Relaxed structures: Cu3Au(111) on ThO2(111) (fluorite structure)

The metal film is strained to fit the substrate, and the learned potential PET-MAD placed it. DFT then relaxed the substrate's upper half and the film's two nearest planes, with the rest of the film rigid.

The interface (16 Au, 48 Cu, 42 O and 21 Th atoms), relaxed in r2SCAN+rVV10:
127
Lattice="-1.9753 10.2637 0 -7.901 -6.8425 0 0 0 27.7691" pbc="T T F"
O -7.902 -4.561 5.5
O -5.927 -1.14 5.5
O -1.977 -1.14 5.5
O -7.902 2.282 5.5
O -3.952 2.282 5.5
O -5.927 5.703 5.5
O -1.977 5.703 5.5
Th -7.903 -2.28 6.263
Th -3.953 -2.28 6.263
Th -5.928 1.142 6.263
Th -1.977 1.142 6.263
Th -7.903 4.563 6.263
Th -3.953 4.563 6.263
Th -1.977 7.984 6.263
O -5.927 -3.421 7.082
O -7.902 0 7.082
O -3.952 0 7.082
O -0.001 0 7.082
O -5.927 3.421 7.082
O -1.977 3.421 7.082
O -3.952 6.842 7.082
O -7.901 -2.281 8.637
O -3.951 -2.281 8.637
O -5.926 1.14 8.637
O -1.975 1.14 8.637
O -7.901 4.561 8.637
O -3.951 4.561 8.637
O -1.975 7.983 8.637
Th -5.926 -3.421 9.46
Th -7.901 0 9.46
Th -3.95 0 9.46
Th 0 0 9.46
Th -5.926 3.421 9.46
Th -1.975 3.421 9.46
Th -3.951 6.843 9.46
O -7.9 -4.561 10.289
O -1.976 -1.152 10.289
O -5.941 -1.131 10.274
O -7.883 2.289 10.274
O -3.952 2.262 10.274
O -5.915 5.707 10.291
O -1.983 5.709 10.287
O -5.887 -3.398 11.838
O -2.013 3.444 11.835
O -1.974 10.223 11.834
O -7.936 0.021 11.856
O -3.953 -0.041 11.856
O -5.883 3.443 11.858
O -3.946 6.844 11.904
Th -7.901 -4.561 12.641
Th -5.944 -1.133 12.657
Th -1.966 -1.129 12.682
Th -7.883 2.295 12.653
Th -3.947 2.261 12.656
Th -5.934 5.704 12.685
Th -1.967 5.692 12.682
O -7.925 -2.304 13.296
O -1.951 1.133 13.285
O -7.904 4.59 13.288
O -5.927 1.138 13.379
O -3.991 -2.271 13.499
O -3.924 4.522 13.511
O -1.936 8.033 13.509
Cu -4.337 -2.458 15.523
Cu -3.454 4.34 15.523
Cu -1.882 8.55 15.524
Au -6.838 -1.642 15.807
Cu -7.275 0.919 15.846
Au -2.885 1.769 15.788
Au -7.824 3.481 15.785
Au -3.881 6.9 15.812
Cu -6.297 -4.196 15.877
Cu -4.885 0.109 15.856
Cu -0.426 0.862 15.886
Cu -5.382 2.583 15.876
Cu -0.948 3.518 15.862
Cu -2.281 -0.778 15.962
Cu -5.926 5.28 15.966
Cu -1.452 5.939 15.958
Cu -5.816 -2.801 17.928
Au -3.881 -1.094 17.944
Au -8.821 0.649 17.94
Cu -9.33 3.179 17.925
Cu -2.396 3.238 17.916
Au -7.825 -4.495 17.966
Cu -8.289 -1.928 18.006
Cu -6.345 -0.223 17.967
Cu -1.915 0.66 18.005
Cu -4.354 1.492 17.964
Cu -6.843 2.354 17.963
Au -4.842 4.061 17.951
Cu -7.345 4.883 18.003
Cu -2.901 5.761 17.97
Cu -5.353 6.64 17.972
Cu -3.364 8.323 17.97
Cu -6.834 -5.635 20.098
Au -4.859 -3.925 20.098
Cu -7.328 -3.07 20.098
Cu -2.884 -2.214 20.098
Cu -5.353 -1.359 20.098
Cu -7.822 -0.504 20.098
Au -0.908 -0.504 20.098
Cu -3.377 0.352 20.098
Au -5.847 1.207 20.098
Cu -8.316 2.062 20.098
Cu -1.402 2.062 20.098
Cu -3.871 2.918 20.098
Cu -6.34 3.773 20.098
Au -1.896 4.628 20.098
Cu -4.365 5.484 20.098
Cu -2.39 7.194 20.098
Cu -6.34 -4.21 22.244
Cu -4.365 -2.499 22.244
Au -6.834 -1.644 22.244
Cu -2.39 -0.789 22.244
Cu -4.859 0.067 22.244
Cu -7.328 0.922 22.244
Cu -0.415 0.922 22.244
Au -2.884 1.777 22.244
Cu -5.353 2.632 22.244
Au -7.822 3.488 22.244
Cu -0.908 3.488 22.244
Cu -3.377 4.343 22.244
Cu -5.846 5.198 22.244
Cu -1.402 6.054 22.244
Au -3.871 6.909 22.244
Cu -1.896 8.62 22.244

The substrate's slab alone (42 O and 21 Th atoms), relaxed in r2SCAN+rVV10:
63
Lattice="-1.9753 10.2637 0 -7.901 -6.8425 0 0 0 27.7691" pbc="T T F"
O -7.902 -4.561 5.5
O -5.927 -1.14 5.5
O -1.977 -1.14 5.5
O -7.902 2.282 5.5
O -3.952 2.282 5.5
O -5.927 5.703 5.5
O -1.977 5.703 5.5
Th -7.903 -2.28 6.263
Th -3.953 -2.28 6.263
Th -5.928 1.142 6.263
Th -1.977 1.142 6.263
Th -7.903 4.563 6.263
Th -3.953 4.563 6.263
Th -1.977 7.984 6.263
O -5.927 -3.421 7.082
O -7.902 0 7.082
O -3.952 0 7.082
O -0.001 0 7.082
O -5.927 3.421 7.082
O -1.977 3.421 7.082
O -3.952 6.842 7.082
O -7.901 -2.281 8.637
O -3.951 -2.281 8.637
O -5.926 1.14 8.637
O -1.975 1.14 8.637
O -7.901 4.561 8.637
O -3.951 4.561 8.637
O -1.975 7.983 8.637
Th -5.926 -3.421 9.46
Th -7.901 0 9.46
Th -3.95 0 9.46
Th 0 0 9.46
Th -5.926 3.421 9.46
Th -1.975 3.421 9.46
Th -3.951 6.843 9.46
O -7.901 -4.562 10.284
O -5.925 -1.141 10.284
O -1.975 -1.141 10.284
O -7.901 2.28 10.284
O -3.95 2.281 10.284
O -5.925 5.702 10.284
O -1.975 5.702 10.284
O -7.9 -6.842 11.839
O -5.925 -3.421 11.839
O -7.9 0.001 11.839
O -3.949 0.001 11.839
O -5.925 3.422 11.839
O -1.974 3.422 11.839
O -3.949 6.843 11.839
Th -7.901 -4.561 12.657
Th -5.926 -1.14 12.657
Th -1.975 -1.14 12.657
Th -7.901 2.282 12.657
Th -3.95 2.282 12.657
Th -5.926 5.703 12.657
Th -1.975 5.703 12.657
O -7.9 -2.28 13.42
O -3.95 -2.28 13.42
O -5.925 1.141 13.42
O -1.974 1.141 13.42
O -7.9 4.563 13.42
O -3.95 4.562 13.42
O -1.974 7.984 13.42

The strained film alone (16 Au and 48 Cu atoms), relaxed in r2SCAN+rVV10:
64
Lattice="-1.9753 10.2637 0 -7.901 -6.8425 0 0 0 27.7691" pbc="T T F"
Au -6.226 -2.014 15.643
Au -2.276 1.407 15.643
Au -7.214 3.118 15.643
Au -3.263 6.539 15.643
Cu -7.722 -6.334 15.735
Cu -5.687 -4.572 15.735
Cu -8.231 -3.691 15.735
Cu -3.772 -2.912 15.735
Cu -8.71 -1.202 15.735
Cu -1.736 -1.15 15.735
Cu -4.281 -0.269 15.735
Cu -6.675 0.56 15.735
Cu -9.219 1.441 15.735
Cu -4.759 2.22 15.735
Cu -2.724 3.982 15.735
Cu -5.268 4.863 15.735
Au -7.213 -4.865 17.846
Cu -5.242 -3.149 17.84
Cu -7.699 -2.297 17.839
Au -3.262 -1.443 17.846
Cu -5.734 -0.595 17.84
Au -8.2 0.267 17.846
Cu -1.292 0.272 17.84
Cu -3.749 1.124 17.839
Cu -6.23 1.983 17.84
Cu -8.687 2.835 17.839
Cu -1.783 2.826 17.84
Au -4.25 3.689 17.846
Cu -6.721 4.537 17.84
Cu -2.279 5.404 17.84
Cu -4.736 6.256 17.839
Cu -2.771 7.958 17.84
Cu -6.716 -3.437 19.975
Cu -4.741 -1.726 19.975
Cu -7.21 -0.871 19.975
Cu -2.766 -0.016 19.975
Au -5.235 0.84 19.975
Cu -7.704 1.695 19.975
Cu -0.79 1.695 19.975
Cu -3.259 2.55 19.975
Cu -5.728 3.406 19.975
Cu -8.197 4.261 19.975
Au -1.284 4.261 19.975
Cu -3.753 5.116 19.975
Au -6.222 5.972 19.975
Cu -1.778 6.827 19.975
Cu -4.247 7.682 19.975
Au -2.272 9.393 19.975
Cu -7.704 -6.288 22.121
Cu -5.728 -4.577 22.121
Cu -8.198 -3.722 22.121
Cu -3.753 -2.867 22.121
Au -6.222 -2.011 22.121
Cu -8.691 -1.156 22.121
Cu -1.778 -1.156 22.121
Cu -4.247 -0.301 22.121
Cu -6.716 0.555 22.121
Cu -9.185 1.41 22.121
Au -2.272 1.41 22.121
Cu -4.741 2.265 22.121
Au -7.21 3.121 22.121
Cu -2.766 3.976 22.121
Cu -5.235 4.831 22.121
Au -3.259 6.542 22.121
